Relaxed point defects in TbCuW2O8 (P-1)

Each is one defect in a periodic cell, named by the atoms that it adds and removes. Nearby atoms may have rearranged, and its site needn't be the most stable one. Unless it was free, the lattice is the bulk crystal's, which may come from another functional.

One interstitial Zn atom (Cu8O64Tb8W16Zn, charge +2), loosely relaxed in r2SCAN:
97
Lattice="7.0945 -7.2313 -0.0018 -0.5415 -1.0973 -11.703 10.1492 3.1111 -5.8593" pbc="T T T"
Cu 11.305 -0.464 -17.117
O 8.052 1.518 -16.392
O 12.03 -2.018 -16.104
W 13.327 -5.301 -15.893
O 14.009 -3.891 -14.994
O 6.067 0.557 -14.688
O 9.992 0.354 -14.606
O 9.128 -2.356 -14.309
Tb 6.649 -1.764 -14.346
Tb 13.647 -1.708 -14.335
Cu 11.965 -5.72 -13.64
W 9.798 -0.931 -13.426
O 4.603 -1.566 -13.192
O 11.587 -1.553 -13.216
O 11.04 -4.209 -13.117
O 8.383 -5.199 -13.032
O 15.35 -5.183 -13.003
O 7.988 -0.579 -12.849
O 13.485 -3.056 -12.202
O 6.536 -3.035 -12.186
O 10.144 -6.993 -11.787
W 4.783 -3.148 -11.785
W 11.732 -3.071 -11.811
O 10.051 0.246 -11.77
W 8.172 -6.204 -11.578
O 2.762 -2.356 -11.555
O 9.764 -2.336 -11.587
W 8.135 1.017 -11.559
Cu 8.168 -3.536 -11.288
Cu 15.133 -3.508 -11.304
O 6.417 -6.355 -11.175
O 6.37 0.852 -11.117
Zn 11.609 -6.066 -11.028
O 4.844 -1.55 -10.511
O 11.853 -1.581 -10.514
O 11.513 -4.23 -10.414
O 8.858 -5.104 -10.269
O 4.555 -4.167 -10.338
O 8.764 2.147 -10.263
O 8.258 -0.567 -10.118
O 1.261 -0.539 -10.112
W 2.987 -1.232 -9.947
W 9.999 -1.186 -9.931
O 3.778 0.306 -9.227
O 10.728 0.234 -9.087
Tb 6.308 -7.642 -9.027
Tb 6.257 -0.482 -8.97
O 6.836 -2.774 -8.753
O 13.833 -2.745 -8.776
O 2.839 -2.452 -8.703
O 9.853 -2.476 -8.747
O 12.969 -5.463 -8.472
Tb 10.358 2.435 -8.469
O 5.945 -5.47 -8.416
Tb 10.43 -4.772 -8.383
W 6.643 -4.045 -7.55
W 13.651 -4.042 -7.605
O 8.407 -4.678 -7.362
O 15.419 -4.658 -7.389
O 7.835 -0.131 -7.271
O 7.9 -7.371 -7.248
O 5.09 -1.039 -7.15
O 12.142 -1.033 -7.166
O 4.813 -3.675 -6.987
O 11.836 -3.649 -7.01
O 10.328 -6.113 -6.353
O 10.243 1.134 -6.355
Cu 1.534 -1.697 -6.212
Cu 8.48 -1.694 -6.183
W 8.482 1 -5.968
W 8.566 -6.254 -5.94
O 6.874 -2.863 -5.922
O 13.903 -2.86 -5.924
O 6.514 1.798 -5.773
O 6.597 -5.46 -5.724
W 4.91 -2.075 -5.697
W 11.915 -2.042 -5.714
Cu 4.906 0.613 -5.487
O 3.153 -2.22 -5.306
O 10.151 -2.164 -5.35
O 8.662 -4.651 -4.67
O 1.283 -0.044 -4.488
O 8.263 -0.014 -4.517
O 5.561 -0.955 -4.388
O 5.073 -3.65 -4.275
O 12.062 -3.617 -4.321
W 6.824 -4.291 -4.092
Tb 9.939 -3.432 -3.253
Tb 3.05 -3.505 -3.181
O 7.545 -2.849 -3.247
O 10.717 -5.779 -2.859
O 6.664 -5.564 -2.894
O 2.711 -1.297 -2.605
W 3.374 0.114 -1.723
O 4.643 -3.154 -1.396
O 8.663 -6.733 -1.141
Cu 5.342 -4.729 -0.395

One interstitial Zn atom (Cu8O64Tb8W16Zn), loosely relaxed in r2SCAN:
97
Lattice="7.0945 -7.2313 -0.0018 -0.5415 -1.0973 -11.703 10.1492 3.1111 -5.8593" pbc="T T T"
Cu 11.309 -0.474 -17.103
O 8.057 1.484 -16.402
O 12.104 -2.047 -16.173
W 13.33 -5.35 -15.839
O 14.041 -3.912 -15.005
O 10.076 0.311 -14.702
O 6.031 0.631 -14.605
O 9.234 -2.401 -14.373
Tb 13.69 -1.733 -14.382
Tb 6.568 -1.709 -14.337
W 9.901 -0.971 -13.508
O 11.66 -1.594 -13.289
O 11.18 -4.291 -13.175
O 4.538 -1.66 -13.247
O 15.443 -5.227 -13.101
O 8.532 -5.121 -12.962
O 8.055 -0.63 -12.936
Cu 11.973 -5.848 -12.272
O 6.449 -3.056 -12.288
O 13.58 -3.019 -12.242
W 4.657 -3.137 -11.941
O 10.098 0.199 -11.851
Cu 8.218 -3.366 -11.82
W 11.818 -3.174 -11.847
W 8.439 -6.411 -11.731
O 9.864 -2.39 -11.684
W 8.145 0.977 -11.657
O 3.287 0.215 -11.646
O 2.787 -2.395 -11.544
Cu 15.152 -3.567 -11.276
O 6.385 0.811 -11.243
O 6.541 -6.323 -11.113
O 11.88 -1.566 -10.569
O 4.897 -1.599 -10.475
O 4.734 -4.167 -10.378
O 11.571 -4.194 -10.407
O 8.777 2.086 -10.324
O 8.731 -5.11 -10.205
Zn 6.781 -4.545 -10.157
O 1.353 -0.652 -10.171
O 8.276 -0.617 -10.219
W 10.032 -1.248 -10.019
W 3.121 -1.227 -9.874
Tb 6.4 -7.691 -9.136
Tb 6.26 -0.404 -9.075
O 10.698 0.166 -9.124
O 3.735 0.204 -8.973
O 6.863 -2.872 -8.774
O 13.839 -2.77 -8.804
O 9.835 -2.521 -8.828
O 2.915 -2.534 -8.709
Tb 10.431 -4.825 -8.561
O 12.977 -5.478 -8.494
Tb 10.385 2.323 -8.528
O 6.019 -5.478 -8.362
W 13.658 -4.047 -7.615
O 15.414 -4.708 -7.411
W 6.679 -4.026 -7.41
O 7.948 -7.327 -7.286
O 8.445 -4.646 -7.318
O 7.844 -0.156 -7.301
O 5.194 -1.077 -7.177
O 12.111 -1.069 -7.216
O 4.834 -3.681 -6.96
O 11.827 -3.688 -7.045
O 10.344 -6.117 -6.303
Cu 1.511 -1.685 -6.251
O 10.231 1.058 -6.325
Cu 8.562 -1.687 -6.21
O 13.909 -2.872 -5.977
W 8.466 0.978 -5.975
W 8.586 -6.237 -5.939
O 6.924 -2.823 -5.893
W 11.961 -2.082 -5.767
O 6.599 -5.434 -5.699
W 4.91 -2.048 -5.703
O 6.511 1.779 -5.748
Cu 4.89 0.637 -5.454
O 10.198 -2.219 -5.346
O 3.15 -2.15 -5.347
O 8.659 -4.644 -4.628
O 1.265 -0.051 -4.514
O 8.228 -0.044 -4.524
O 5.564 -0.918 -4.41
O 5.086 -3.595 -4.276
O 12.103 -3.642 -4.318
W 6.837 -4.263 -4.044
Tb 10.071 -3.493 -3.246
Tb 3.008 -3.413 -3.186
O 7.539 -2.832 -3.191
O 10.591 -5.81 -2.862
O 6.626 -5.536 -2.862
O 2.583 -1.344 -2.49
W 3.207 0.242 -1.596
O 4.612 -3.329 -1.382
O 8.38 -6.795 -1.171
Cu 5.478 -4.928 -0.495

One interstitial Zn atom (Cu8O64Tb8W16Zn, charge -2), loosely relaxed in r2SCAN:
97
Lattice="7.0945 -7.2313 -0.0018 -0.5415 -1.0973 -11.703 10.1492 3.1111 -5.8593" pbc="T T T"
Cu 11.319 -0.476 -17.12
O 8.067 1.494 -16.415
O 12.115 -2.048 -16.222
W 13.318 -5.386 -15.879
O 14.007 -3.952 -15.021
O 10.094 0.312 -14.697
O 6.017 0.612 -14.632
O 9.291 -2.406 -14.402
Tb 13.699 -1.786 -14.42
Tb 6.485 -1.724 -14.421
W 9.912 -0.974 -13.511
O 11.668 -1.626 -13.272
O 11.18 -4.316 -13.179
O 4.516 -1.618 -13.229
O 15.434 -5.236 -13.106
O 8.065 -0.641 -12.964
O 8.558 -5.095 -12.94
O 6.433 -3.008 -12.283
Cu 11.963 -5.863 -12.245
O 13.558 -3.13 -12.184
W 4.651 -3.11 -11.939
O 10.12 0.202 -11.854
Cu 8.183 -3.355 -11.788
W 11.797 -3.201 -11.834
W 8.412 -6.381 -11.712
O 9.845 -2.389 -11.677
W 8.162 0.952 -11.671
O 3.265 0.238 -11.62
O 2.767 -2.365 -11.544
Cu 15.184 -3.562 -11.266
O 6.398 0.79 -11.261
O 6.521 -6.267 -11.116
O 11.882 -1.587 -10.557
O 4.874 -1.572 -10.468
O 11.503 -4.21 -10.391
O 4.697 -4.147 -10.399
O 8.769 2.061 -10.327
O 8.702 -5.092 -10.181
O 1.321 -0.629 -10.165
O 8.279 -0.637 -10.236
Zn 6.763 -4.561 -9.992
W 10.053 -1.235 -10.019
W 3.095 -1.197 -9.865
Tb 6.375 -7.626 -9.094
Tb 6.281 -0.431 -9.088
O 10.692 0.199 -9.147
O 3.69 0.232 -8.954
O 13.87 -2.804 -8.852
O 9.828 -2.487 -8.807
O 6.786 -2.87 -8.723
O 2.891 -2.527 -8.729
Tb 10.401 2.371 -8.571
O 13.031 -5.504 -8.541
Tb 10.326 -4.798 -8.507
O 5.909 -5.494 -8.357
W 13.672 -4.069 -7.661
O 15.436 -4.704 -7.425
O 7.963 -7.409 -7.286
O 8.392 -4.658 -7.291
W 6.49 -3.917 -7.28
O 12.141 -1.068 -7.278
O 7.88 -0.157 -7.319
O 5.228 -1.037 -7.208
O 11.844 -3.694 -7.092
O 4.566 -3.793 -6.925
O 10.345 -6.094 -6.322
Cu 1.696 -1.731 -6.274
O 10.256 1.075 -6.342
Cu 8.62 -1.652 -6.218
W 8.567 -6.203 -6.022
O 13.92 -2.877 -6.015
W 8.492 0.986 -5.991
W 5.088 -2.177 -5.837
W 11.99 -2.078 -5.83
O 6.52 1.758 -5.782
O 6.579 -5.4 -5.678
O 7.066 -2.804 -5.716
O 10.234 -2.227 -5.378
Cu 4.853 0.546 -5.427
O 3.258 -2.181 -5.264
O 8.69 -4.66 -4.58
O 1.212 0.003 -4.566
O 8.271 -0.027 -4.531
O 12.107 -3.648 -4.359
O 5.576 -0.944 -4.396
O 5.155 -3.658 -4.247
W 6.899 -4.271 -3.983
Tb 10.095 -3.488 -3.253
Tb 3.073 -3.319 -3.291
O 7.574 -2.848 -3.092
O 10.589 -5.786 -2.828
O 6.653 -5.564 -2.814
O 2.552 -1.303 -2.477
W 3.186 0.266 -1.568
O 4.618 -3.285 -1.41
O 8.356 -6.768 -1.154
Cu 5.474 -4.895 -0.526

One interstitial Zn atom (Cu8O64Tb8W16Zn, charge -4), loosely relaxed in r2SCAN:
97
Lattice="7.0945 -7.2313 -0.0018 -0.5415 -1.0973 -11.703 10.1492 3.1111 -5.8593" pbc="T T T"
Cu 11.265 -0.437 -16.995
O 8.046 1.482 -16.349
O 12.08 -2.02 -16.152
W 13.322 -5.349 -15.85
O 14.002 -3.918 -14.965
Tb 16.427 -4.58 -14.795
O 10.139 0.313 -14.819
O 5.987 0.645 -14.583
O 9.4 -2.426 -14.511
Tb 6.575 -1.672 -14.366
W 10.001 -0.98 -13.622
O 4.574 -1.629 -13.274
O 11.734 -1.618 -13.344
O 11.233 -4.293 -13.162
O 8.19 -0.712 -12.985
O 8.405 1.932 -12.955
O 8.521 -5.119 -12.926
Cu 12.349 -5.704 -12.505
O 6.465 -3.007 -12.283
O 13.613 -3.021 -12.213
Cu 8.294 -3.267 -12.104
O 10.317 0.233 -12.001
W 4.714 -3.191 -11.837
W 11.853 -3.162 -11.793
O 9.926 -2.349 -11.77
O 10.128 -7.072 -11.746
O 2.787 -2.42 -11.62
W 8.219 -6.271 -11.5
W 8.296 0.751 -11.455
Cu 15.166 -3.807 -11.364
O 6.412 0.706 -11.277
O 6.45 -6.362 -11.133
O 4.858 -1.607 -10.554
O 11.961 -1.533 -10.62
O 4.627 -4.229 -10.372
O 11.6 -4.171 -10.36
W 10.05 -0.926 -10.257
O 8.842 -5.012 -10.202
O 8.079 -0.892 -10.191
O 8.742 1.99 -10.153
O 1.273 -0.512 -10.079
W 3.038 -1.223 -9.972
Zn 8.214 -3.263 -9.631
O 10.762 0.328 -9.187
Tb 6.155 -0.468 -9.082
O 3.794 0.213 -9.087
O 9.822 -2.346 -8.907
O 13.898 -2.739 -8.771
O 2.867 -2.536 -8.813
O 6.729 -2.817 -8.555
O 13.052 -5.47 -8.472
Tb 10.598 -4.901 -8.454
Tb 3.619 -4.809 -8.466
O 5.904 -5.526 -8.238
W 13.72 -4.028 -7.594
O 8.603 -4.434 -7.539
O 7.936 -7.216 -7.357
O 15.482 -4.643 -7.372
O 7.926 -0.123 -7.346
W 6.671 -4.219 -7.219
Cu 9.178 -1.654 -7.154
O 12.143 -1.026 -7.214
O 11.891 -3.648 -7.057
O 5.157 -0.992 -7.134
O 4.727 -3.633 -6.871
O 10.321 -5.937 -6.319
O 10.259 1.127 -6.315
W 8.433 -5.965 -6.102
Cu 1.58 -1.428 -6.14
W 8.484 0.971 -5.981
O 13.932 -2.858 -5.936
O 6.819 -2.885 -5.756
W 11.959 -2.049 -5.757
O 6.529 1.779 -5.761
W 4.921 -2.04 -5.718
O 6.415 -5.448 -5.507
O 10.18 -2.18 -5.492
O 3.165 -2.126 -5.264
Cu 4.688 0.635 -5.31
O 8.591 -4.511 -4.638
O 8.259 -0.06 -4.552
O 1.229 0.075 -4.603
O 5.576 -0.869 -4.397
O 12.078 -3.613 -4.331
O 5.055 -3.526 -4.123
W 6.801 -4.171 -3.958
Tb 2.997 -3.469 -3.213
Tb 10.055 -3.532 -3.199
O 7.539 -2.757 -3.093
O 10.707 -5.775 -2.884
O 6.665 -5.467 -2.762
Tb 0.299 -0.575 -2.751
O 2.654 -1.284 -2.574
W 3.353 0.162 -1.698
O 4.593 -3.258 -1.406
O 8.615 -6.686 -1.176
Cu 5.432 -4.793 -0.455

One interstitial Zn atom (Cu8O64Tb8W16Zn, charge -3, atomic moments summing to 0.9 μB), loosely relaxed in r2SCAN:
97
Lattice="7.0945 -7.2313 -0.0018 -0.5415 -1.0973 -11.703 10.1492 3.1111 -5.8593" pbc="T T T"
Cu 11.315 -0.476 -17.104
O 8.062 1.492 -16.411
O 12.11 -2.05 -16.237
W 13.314 -5.384 -15.878
O 13.999 -3.948 -15.02
O 10.112 0.315 -14.704
O 6.015 0.616 -14.628
O 9.313 -2.401 -14.412
Tb 6.469 -1.738 -14.358
W 9.935 -0.972 -13.519
O 11.69 -1.62 -13.282
O 11.191 -4.308 -13.193
O 4.503 -1.55 -13.246
O 15.448 -5.229 -13.107
O 8.085 -0.633 -12.97
O 8.549 -5.077 -12.917
Cu 11.951 -5.873 -12.272
O 6.43 -2.99 -12.279
O 13.573 -3.137 -12.181
W 4.59 -3.109 -12.004
O 10.131 0.2 -11.854
Cu 8.194 -3.322 -11.781
W 11.813 -3.196 -11.846
W 8.402 -6.377 -11.693
O 9.855 -2.388 -11.691
W 8.168 0.951 -11.68
O 10.345 -6.979 -11.611
O 2.71 -2.311 -11.566
O 6.402 0.79 -11.286
Cu 15.191 -3.568 -11.246
O 6.519 -6.302 -11.113
O 11.891 -1.587 -10.559
O 4.863 -1.561 -10.476
O 4.773 -4.156 -10.396
O 11.51 -4.215 -10.41
O 8.769 2.053 -10.324
O 8.695 -5.089 -10.164
O 8.282 -0.633 -10.236
O 1.318 -0.611 -10.144
Zn 6.737 -4.516 -10.048
W 10.06 -1.231 -10.034
W 3.097 -1.206 -9.871
O 10.69 0.202 -9.152
Tb 6.383 -7.605 -9.105
Tb 6.274 -0.464 -9.094
O 13.871 -2.834 -8.859
O 3.672 0.221 -8.933
O 9.837 -2.487 -8.82
O 2.882 -2.547 -8.749
Tb 3.593 -4.866 -8.629
O 6.808 -2.823 -8.64
Tb 10.395 2.376 -8.56
O 13.026 -5.527 -8.546
Tb 10.321 -4.81 -8.534
O 5.935 -5.484 -8.377
W 13.663 -4.091 -7.662
O 15.429 -4.717 -7.421
O 7.975 -7.41 -7.28
O 8.415 -4.669 -7.273
W 6.492 -3.937 -7.256
O 12.128 -1.078 -7.29
O 7.875 -0.166 -7.311
O 5.24 -1.047 -7.186
O 11.834 -3.707 -7.1
O 4.562 -3.79 -6.94
O 10.366 -6.106 -6.295
Cu 1.718 -1.705 -6.278
Cu 8.633 -1.662 -6.273
O 10.247 1.069 -6.339
W 8.588 -6.206 -6.017
O 13.907 -2.885 -6.016
W 8.483 0.974 -5.975
W 5.095 -2.191 -5.82
W 11.983 -2.088 -5.841
O 6.515 1.749 -5.778
O 6.583 -5.4 -5.681
O 7.078 -2.8 -5.693
O 10.226 -2.245 -5.387
Cu 4.852 0.511 -5.39
O 3.254 -2.189 -5.266
O 8.69 -4.663 -4.568
O 1.198 0.01 -4.554
O 8.257 -0.029 -4.513
O 12.098 -3.653 -4.36
O 5.564 -0.97 -4.355
O 5.147 -3.68 -4.25
W 6.902 -4.262 -3.974
Tb 3.066 -3.302 -3.289
Tb 10.089 -3.486 -3.241
O 7.575 -2.855 -3.07
O 10.581 -5.752 -2.819
O 6.648 -5.569 -2.821
O 2.538 -1.283 -2.49
W 3.171 0.284 -1.56
O 4.592 -3.312 -1.454
O 8.34 -6.766 -1.137
Cu 5.48 -4.911 -0.499

One interstitial Zn atom (Cu8O64Tb8W16Zn, charge -1, atomic moments summing to 1 μB), loosely relaxed in r2SCAN:
97
Lattice="7.0945 -7.2313 -0.0018 -0.5415 -1.0973 -11.703 10.1492 3.1111 -5.8593" pbc="T T T"
Cu 11.314 -0.479 -17.09
O 8.058 1.488 -16.394
O 12.11 -2.051 -16.174
W 13.326 -5.36 -15.842
O 14.004 -3.924 -14.993
O 10.092 0.309 -14.694
O 6.025 0.619 -14.61
O 9.263 -2.4 -14.378
Tb 6.563 -1.717 -14.344
W 9.917 -0.973 -13.502
O 4.535 -1.656 -13.254
O 11.675 -1.598 -13.275
O 11.183 -4.294 -13.175
O 15.434 -5.241 -13.104
O 8.54 -5.113 -12.963
O 8.062 -0.64 -12.942
O 6.446 -3.049 -12.293
Cu 11.96 -5.844 -12.245
O 13.58 -3.047 -12.216
W 4.654 -3.136 -11.942
Cu 8.205 -3.363 -11.798
W 11.816 -3.181 -11.841
O 10.102 0.194 -11.844
W 8.435 -6.406 -11.737
O 9.86 -2.394 -11.678
O 3.283 0.216 -11.651
W 8.145 0.965 -11.659
O 2.781 -2.389 -11.551
Cu 15.178 -3.562 -11.278
O 6.385 0.802 -11.245
O 6.54 -6.314 -11.131
O 11.878 -1.573 -10.558
O 4.891 -1.592 -10.484
O 4.726 -4.161 -10.389
O 11.556 -4.2 -10.401
O 8.77 2.079 -10.327
O 8.734 -5.116 -10.215
O 1.347 -0.651 -10.177
O 8.274 -0.622 -10.222
Zn 6.777 -4.57 -10.104
W 10.033 -1.246 -10.014
W 3.116 -1.223 -9.878
Tb 6.402 -7.661 -9.111
Tb 6.261 -0.426 -9.064
O 10.688 0.173 -9.121
O 3.73 0.209 -8.981
O 6.878 -2.833 -8.788
O 13.847 -2.778 -8.806
O 9.835 -2.514 -8.82
O 2.917 -2.533 -8.716
Tb 10.393 2.347 -8.564
O 12.998 -5.488 -8.501
Tb 3.594 -4.846 -8.505
Tb 10.399 -4.826 -8.536
O 5.962 -5.516 -8.393
W 13.664 -4.056 -7.619
O 15.427 -4.705 -7.41
W 6.64 -3.982 -7.424
O 7.943 -7.383 -7.283
O 8.46 -4.701 -7.34
O 7.856 -0.155 -7.298
O 5.185 -1.06 -7.175
O 12.116 -1.073 -7.221
O 11.835 -3.691 -7.051
O 4.786 -3.683 -6.914
O 10.356 -6.117 -6.318
Cu 1.554 -1.706 -6.273
O 10.241 1.059 -6.316
Cu 8.547 -1.7 -6.199
W 8.584 -6.211 -5.995
O 13.913 -2.875 -5.979
W 8.477 0.979 -5.975
O 6.895 -2.804 -5.84
W 11.967 -2.083 -5.769
O 6.517 1.776 -5.757
O 6.597 -5.416 -5.707
W 4.915 -2.042 -5.699
O 10.202 -2.211 -5.357
Cu 4.882 0.642 -5.438
O 3.15 -2.171 -5.313
O 8.671 -4.633 -4.629
O 1.244 -0.017 -4.545
O 8.237 -0.039 -4.521
O 5.563 -0.9 -4.398
O 12.097 -3.652 -4.332
O 5.091 -3.572 -4.235
W 6.851 -4.246 -4.062
Tb 10.064 -3.489 -3.255
Tb 3.015 -3.409 -3.194
O 7.565 -2.822 -3.185
O 10.591 -5.806 -2.867
O 6.627 -5.53 -2.884
O 2.577 -1.337 -2.5
W 3.207 0.244 -1.602
O 4.603 -3.328 -1.38
O 8.377 -6.79 -1.179
Cu 5.486 -4.933 -0.516

One interstitial Zn atom (Cu8O64Tb8W16Zn, charge +1, atomic moments summing to 0.9 μB), loosely relaxed in r2SCAN:
97
Lattice="7.0945 -7.2313 -0.0018 -0.5415 -1.0973 -11.703 10.1492 3.1111 -5.8593" pbc="T T T"
Cu 11.305 -0.469 -17.117
O 8.052 1.515 -16.394
O 12.036 -2.024 -16.11
W 13.325 -5.3 -15.892
O 14.017 -3.891 -15
O 6.081 0.535 -14.707
O 9.978 0.371 -14.596
O 9.066 -2.359 -14.277
Tb 6.675 -1.768 -14.334
Tb 13.644 -1.706 -14.329
Cu 12.008 -5.751 -13.645
W 9.789 -0.914 -13.413
O 11.557 -1.585 -13.267
O 4.603 -1.58 -13.191
O 11.033 -4.314 -13.094
O 8.358 -5.222 -13.027
O 15.338 -5.178 -12.996
O 7.966 -0.568 -12.829
O 6.539 -3.05 -12.172
O 13.519 -2.973 -12.239
O 10.127 -7.027 -11.772
W 4.784 -3.159 -11.783
W 11.763 -3.042 -11.833
O 10.044 0.265 -11.765
W 8.158 -6.229 -11.573
O 2.764 -2.376 -11.55
O 9.777 -2.312 -11.583
W 8.12 1.021 -11.543
Cu 8.197 -3.532 -11.298
Cu 15.126 -3.508 -11.302
O 6.403 -6.376 -11.169
Zn 11.583 -6.001 -11.106
O 6.355 0.846 -11.096
O 4.843 -1.565 -10.511
O 11.851 -1.569 -10.451
O 11.488 -4.23 -10.401
O 8.832 -5.12 -10.268
O 4.559 -4.18 -10.337
O 8.759 2.166 -10.255
O 1.248 -0.559 -10.107
O 8.265 -0.54 -10.109
W 2.988 -1.229 -9.947
W 10.018 -1.189 -9.919
O 3.771 0.296 -9.227
O 10.716 0.254 -9.073
Tb 6.302 -7.651 -9.012
Tb 6.255 -0.473 -8.996
O 6.838 -2.77 -8.761
O 13.846 -2.745 -8.771
O 2.841 -2.456 -8.703
O 9.809 -2.472 -8.729
O 12.971 -5.464 -8.468
Tb 10.356 2.431 -8.481
O 5.956 -5.468 -8.417
Tb 10.444 -4.749 -8.434
W 6.654 -4.04 -7.556
W 13.652 -4.042 -7.604
O 8.418 -4.668 -7.369
O 15.421 -4.657 -7.388
O 7.831 -0.125 -7.275
O 7.907 -7.357 -7.244
O 5.104 -1.032 -7.154
O 12.142 -1.032 -7.167
O 4.825 -3.662 -6.999
O 11.836 -3.644 -7.017
O 10.34 -6.105 -6.361
O 10.244 1.13 -6.351
Cu 1.529 -1.69 -6.212
Cu 8.494 -1.693 -6.204
W 8.482 1 -5.97
W 8.582 -6.236 -5.941
O 6.886 -2.858 -5.928
O 13.902 -2.863 -5.924
O 6.513 1.799 -5.777
O 6.605 -5.452 -5.731
W 4.919 -2.071 -5.703
W 11.911 -2.044 -5.717
Cu 4.909 0.61 -5.49
O 3.158 -2.213 -5.32
O 10.151 -2.158 -5.339
O 8.676 -4.639 -4.663
O 1.294 -0.03 -4.49
O 8.261 -0.02 -4.525
O 5.569 -0.955 -4.391
O 5.078 -3.648 -4.285
O 12.061 -3.619 -4.328
W 6.835 -4.288 -4.097
Tb 3.044 -3.507 -3.186
Tb 9.966 -3.407 -3.193
O 7.537 -2.85 -3.238
O 10.71 -5.808 -2.861
O 6.665 -5.563 -2.9
O 2.706 -1.312 -2.601
W 3.371 0.098 -1.716
O 4.647 -3.166 -1.396
O 8.652 -6.751 -1.141
Cu 5.338 -4.736 -0.393
